Relaxed structures from a DFT study of CHNH2 adsorbed on Co/Si-terminated CoSi(100)

They can include metastable forms and reference structures, such as a clean host or a free molecule. Learned potentials proposed many of the starting structures, and made any amorphous part.

A slab (CCo48H3NSi48), relaxed in rev-vdW-DF2 with the first 48 atoms held:
101
Lattice="12.4992 0 0 -3.1248 9.3744 0 0 0 25" pbc="T T F"
Co 0 2.219 6
Co 6.25 2.219 6
Co 3.125 5.344 6
Co 9.374 5.344 6
Co 0 8.469 6
Co 6.25 8.469 6
Si 0.983 0 6.055
Si 7.232 0 6.055
Si 4.107 3.125 6.055
Si 10.357 3.125 6.055
Si 0.983 6.25 6.055
Si 7.232 6.25 6.055
Si 4.687 0.58 6.874
Si 10.937 0.58 6.874
Co 2.468 1.562 6.929
Co 8.718 1.562 6.929
Si 1.562 3.704 6.874
Si 7.812 3.704 6.874
Co -0.657 4.687 6.929
Co 5.593 4.687 6.929
Si -1.562 6.829 6.874
Si 4.687 6.829 6.874
Co 2.468 7.812 6.929
Co 8.718 7.812 6.929
Co 4.687 2.468 8.21
Co 10.937 2.468 8.21
Co 1.562 5.593 8.21
Co 7.812 5.593 8.21
Co -1.562 8.718 8.21
Co 4.687 8.718 8.21
Si 0.58 1.562 8.264
Si 6.829 1.562 8.264
Si 3.704 4.687 8.264
Si 9.954 4.687 8.264
Si 0.58 7.812 8.264
Si 6.829 7.812 8.264
Co 5.344 0 9.139
Co 11.594 0 9.139
Si 3.125 0.983 9.084
Si 9.374 0.983 9.084
Co 2.219 3.125 9.139
Co 8.469 3.125 9.139
Si 0 4.107 9.084
Si 6.25 4.107 9.084
Co -0.906 6.25 9.139
Co 5.344 6.25 9.139
Si 3.125 7.232 9.084
Si 9.374 7.232 9.084
Co 0.01 2.213 10.422
Co 6.259 2.216 10.427
Co 3.138 5.34 10.423
Co 9.395 5.357 10.43
Co 0.017 8.462 10.416
Co 6.26 8.468 10.423
Si 7.231 0.002 10.492
Si 4.108 3.123 10.496
Si 10.357 3.127 10.485
Si 0.986 6.247 10.492
Si 7.24 6.26 10.498
Si -2.146 9.365 10.498
Si 4.691 0.567 11.304
Si 10.937 0.577 11.319
Co 2.486 1.526 11.306
Co 8.726 1.55 11.304
Si 1.575 3.69 11.298
Si 7.814 3.702 11.302
Co -0.636 4.651 11.31
Co 5.61 4.665 11.307
Si -1.537 6.814 11.295
Si 4.69 6.82 11.299
Co 2.487 7.785 11.311
Co 8.732 7.812 11.386
Co 4.728 2.484 12.615
Co 10.973 2.494 12.602
Co 1.617 5.607 12.606
Co 7.867 5.609 12.606
Co -1.517 8.704 12.602
Co 4.731 8.748 12.608
Si 0.601 1.546 12.796
Si 6.854 1.552 12.843
Si 9.987 4.667 12.849
Si 0.613 7.795 12.846
Si 6.843 7.814 12.792
Si 3.741 4.667 12.856
Co 2.212 3.06 13.4
Co 8.446 3.09 13.422
Co -0.871 6.177 13.39
Co 5.34 6.208 13.398
Co 2.214 9.319 13.406
Co 11.538 0.01 13.536
Si 3.207 0.928 13.473
Si 9.424 0.987 13.472
Si 0.11 4.049 13.463
Si 6.338 4.088 13.47
Si 3.229 7.195 13.473
Si 9.514 7.107 13.556
C 8.625 7.996 14.952
N 9.129 9.22 15.423
H -2.355 9.367 15.391
H 7.745 7.628 15.49
H 11.792 0.29 16.218

A slab (CCo48H3NSi48), relaxed in rev-vdW-DF2 with the first 48 atoms held:
101
Lattice="12.4992 0 0 -3.1248 9.3744 0 0 0 25" pbc="T T F"
Co 0 2.219 6
Co 6.25 2.219 6
Co 3.125 5.344 6
Co 9.374 5.344 6
Co 0 8.469 6
Co 6.25 8.469 6
Si 0.983 0 6.055
Si 7.232 0 6.055
Si 4.107 3.125 6.055
Si 10.357 3.125 6.055
Si 0.983 6.25 6.055
Si 7.232 6.25 6.055
Si 4.687 0.58 6.874
Si 10.937 0.58 6.874
Co 2.468 1.562 6.929
Co 8.718 1.562 6.929
Si 1.562 3.704 6.874
Si 7.812 3.704 6.874
Co -0.657 4.687 6.929
Co 5.593 4.687 6.929
Si -1.562 6.829 6.874
Si 4.687 6.829 6.874
Co 2.468 7.812 6.929
Co 8.718 7.812 6.929
Co 4.687 2.468 8.21
Co 10.937 2.468 8.21
Co 1.562 5.593 8.21
Co 7.812 5.593 8.21
Co -1.562 8.718 8.21
Co 4.687 8.718 8.21
Si 0.58 1.562 8.264
Si 6.829 1.562 8.264
Si 3.704 4.687 8.264
Si 9.954 4.687 8.264
Si 0.58 7.812 8.264
Si 6.829 7.812 8.264
Co 5.344 0 9.139
Co 11.594 0 9.139
Si 3.125 0.983 9.084
Si 9.374 0.983 9.084
Co 2.219 3.125 9.139
Co 8.469 3.125 9.139
Si 0 4.107 9.084
Si 6.25 4.107 9.084
Co -0.906 6.25 9.139
Co 5.344 6.25 9.139
Si 3.125 7.232 9.084
Si 9.374 7.232 9.084
Co 0.013 2.217 10.428
Co 6.257 2.21 10.424
Co 9.383 5.34 10.423
Co 3.14 5.356 10.425
Co 0.013 8.469 10.419
Co 6.267 8.463 10.424
Si 0.983 0.003 10.498
Si 4.105 3.122 10.485
Si 10.357 3.124 10.493
Si 7.235 6.248 10.496
Si 0.987 6.255 10.492
Si 4.112 9.373 10.483
Si 4.683 0.559 11.341
Si 10.944 0.57 11.305
Co 2.476 1.543 11.322
Co 8.74 1.536 11.299
Si 1.561 3.706 11.294
Si 7.816 3.694 11.298
Co -0.647 4.667 11.305
Co 5.607 4.656 11.304
Si -1.564 6.822 11.297
Si 4.708 6.816 11.302
Co 8.742 7.787 11.311
Co 2.485 7.81 11.352
Co 4.701 2.462 12.593
Co 10.979 2.49 12.612
Co 1.614 5.616 12.607
Co 7.855 5.603 12.614
Co 4.74 8.73 12.597
Co -1.499 8.751 12.614
Si 6.852 1.525 12.778
Si 3.749 4.667 12.848
Si 0.605 7.78 12.784
Si 6.869 7.793 12.843
Si 0.599 1.563 12.865
Si 9.979 4.666 12.859
Co 2.188 3.131 13.404
Co 8.443 3.062 13.4
Co -0.92 6.206 13.401
Co 5.363 6.186 13.399
Co 8.463 9.323 13.408
Si 9.465 0.946 13.47
Si 6.328 4.037 13.464
Si 0.078 4.091 13.467
Si 3.264 7.144 13.488
Si 9.477 7.203 13.469
Co 2.289 9.23 13.538
Si 3.091 1.039 13.577
C 4.024 0.117 14.922
N 5.268 0.599 15.38
H 5.425 1.614 15.36
H 0.495 8.637 15.474
H 5.707 0.129 16.175

A slab (CCo48H3NSi48), relaxed in rev-vdW-DF2 with the first 48 atoms held:
101
Lattice="12.4992 0 0 -3.1248 9.3744 0 0 0 25" pbc="T T F"
Co 0 2.219 6
Co 6.25 2.219 6
Co 3.125 5.344 6
Co 9.374 5.344 6
Co 0 8.469 6
Co 6.25 8.469 6
Si 0.983 0 6.055
Si 7.232 0 6.055
Si 4.107 3.125 6.055
Si 10.357 3.125 6.055
Si 0.983 6.25 6.055
Si 7.232 6.25 6.055
Si 4.687 0.58 6.874
Si 10.937 0.58 6.874
Co 2.468 1.562 6.929
Co 8.718 1.562 6.929
Si 1.562 3.704 6.874
Si 7.812 3.704 6.874
Co -0.657 4.687 6.929
Co 5.593 4.687 6.929
Si -1.562 6.829 6.874
Si 4.687 6.829 6.874
Co 2.468 7.812 6.929
Co 8.718 7.812 6.929
Co 4.687 2.468 8.21
Co 10.937 2.468 8.21
Co 1.562 5.593 8.21
Co 7.812 5.593 8.21
Co -1.562 8.718 8.21
Co 4.687 8.718 8.21
Si 0.58 1.562 8.264
Si 6.829 1.562 8.264
Si 3.704 4.687 8.264
Si 9.954 4.687 8.264
Si 0.58 7.812 8.264
Si 6.829 7.812 8.264
Co 5.344 0 9.139
Co 11.594 0 9.139
Si 3.125 0.983 9.084
Si 9.374 0.983 9.084
Co 2.219 3.125 9.139
Co 8.469 3.125 9.139
Si 0 4.107 9.084
Si 6.25 4.107 9.084
Co -0.906 6.25 9.139
Co 5.344 6.25 9.139
Si 3.125 7.232 9.084
Si 9.374 7.232 9.084
Co 0.012 2.216 10.428
Co 6.263 2.216 10.422
Co 9.387 5.341 10.428
Co 3.136 5.354 10.431
Co 0.008 8.462 10.42
Co 6.265 8.464 10.423
Si 7.234 0 10.486
Si 4.108 3.127 10.484
Si 10.358 3.124 10.494
Si 7.235 6.248 10.495
Si 0.984 6.252 10.5
Si -2.142 9.368 10.497
Si 4.695 0.569 11.3
Si 10.942 0.568 11.306
Co 2.48 1.537 11.303
Co 8.738 1.536 11.306
Si 1.568 3.696 11.307
Si 7.818 3.692 11.306
Co -0.639 4.661 11.316
Co 5.609 4.66 11.309
Si -1.554 6.82 11.306
Si 4.699 6.818 11.303
Co 2.472 7.816 11.345
Co 8.742 7.785 11.316
Co 4.725 2.47 12.591
Co 10.977 2.488 12.614
Co 1.611 5.61 12.622
Co 7.854 5.609 12.612
Co -1.498 8.744 12.628
Co 4.736 8.735 12.595
Si 0.602 1.55 12.84
Si 6.848 1.526 12.794
Si 3.744 4.659 12.847
Si 9.974 4.661 12.845
Si 6.86 7.796 12.843
Si 0.616 7.782 12.852
Co 2.218 3.068 13.417
Co 8.437 3.06 13.423
Co -0.915 6.195 13.41
Co 5.341 6.197 13.409
Co 8.463 9.322 13.412
Si 9.464 0.944 13.479
Si 3.207 0.956 13.453
Si 0.097 4.067 13.48
Si 6.335 4.064 13.477
Si 3.237 7.179 13.482
Si 9.474 7.195 13.478
Co 2.245 9.273 13.558
C 5.432 0.077 15.386
H 6.944 1.432 15.616
H 1.618 8.9 16.049
N 6.244 0.85 16.089
H 6.201 0.917 17.105

A slab (CCo48H3NSi48), relaxed in rev-vdW-DF2 with the first 48 atoms held:
101
Lattice="12.4992 0 0 -3.1248 9.3744 0 0 0 25" pbc="T T F"
Co 0 2.219 6
Co 6.25 2.219 6
Co 3.125 5.344 6
Co 9.374 5.344 6
Co 0 8.469 6
Co 6.25 8.469 6
Si 0.983 0 6.055
Si 7.232 0 6.055
Si 4.107 3.125 6.055
Si 10.357 3.125 6.055
Si 0.983 6.25 6.055
Si 7.232 6.25 6.055
Si 4.687 0.58 6.874
Si 10.937 0.58 6.874
Co 2.468 1.562 6.929
Co 8.718 1.562 6.929
Si 1.562 3.704 6.874
Si 7.812 3.704 6.874
Co -0.657 4.687 6.929
Co 5.593 4.687 6.929
Si -1.562 6.829 6.874
Si 4.687 6.829 6.874
Co 2.468 7.812 6.929
Co 8.718 7.812 6.929
Co 4.687 2.468 8.21
Co 10.937 2.468 8.21
Co 1.562 5.593 8.21
Co 7.812 5.593 8.21
Co -1.562 8.718 8.21
Co 4.687 8.718 8.21
Si 0.58 1.562 8.264
Si 6.829 1.562 8.264
Si 3.704 4.687 8.264
Si 9.954 4.687 8.264
Si 0.58 7.812 8.264
Si 6.829 7.812 8.264
Co 5.344 0 9.139
Co 11.594 0 9.139
Si 3.125 0.983 9.084
Si 9.374 0.983 9.084
Co 2.219 3.125 9.139
Co 8.469 3.125 9.139
Si 0 4.107 9.084
Si 6.25 4.107 9.084
Co -0.906 6.25 9.139
Co 5.344 6.25 9.139
Si 3.125 7.232 9.084
Si 9.374 7.232 9.084
Co 0.012 2.216 10.428
Co 6.261 2.229 10.431
Co 3.133 5.337 10.42
Co 9.39 5.339 10.423
Co 0.012 8.465 10.428
Co 6.263 8.465 10.422
Si 7.233 0.002 10.485
Si 4.109 3.127 10.5
Si 10.359 3.123 10.495
Si 0.983 6.244 10.497
Si 7.234 6.25 10.486
Si -2.142 9.373 10.494
Si 4.693 0.571 11.307
Si 10.943 0.567 11.306
Co 2.486 1.536 11.316
Co 8.734 1.534 11.309
Si 1.57 3.695 11.306
Si 7.824 3.693 11.303
Co -0.633 4.66 11.316
Co 5.597 4.691 11.344
Si -1.557 6.818 11.306
Si 4.696 6.819 11.3
Co 2.48 7.787 11.303
Co 8.738 7.785 11.307
Co 4.736 2.485 12.622
Co 10.979 2.483 12.612
Co 1.626 5.619 12.628
Co 7.861 5.609 12.595
Co -1.522 8.737 12.614
Co 4.725 8.718 12.592
Si 0.6 1.536 12.845
Si 6.869 1.533 12.846
Si 9.985 4.67 12.844
Si 0.603 7.799 12.84
Si 6.848 7.775 12.797
Si 3.74 4.657 12.851
Co 2.21 3.07 13.41
Co 8.466 3.072 13.409
Co -0.912 6.197 13.412
Co 2.218 9.318 13.417
Co 8.438 9.309 13.424
Si 3.221 0.943 13.48
Si 9.46 0.938 13.477
Si 0.1 4.07 13.478
Si 6.362 4.053 13.48
Si 3.207 7.206 13.454
Si 9.465 7.193 13.48
Co 5.369 6.147 13.558
C 5.442 6.299 15.387
H 7.024 7.571 15.627
H 4.729 5.775 16.047
N 6.296 7.02 16.097
H 6.263 7.075 17.114
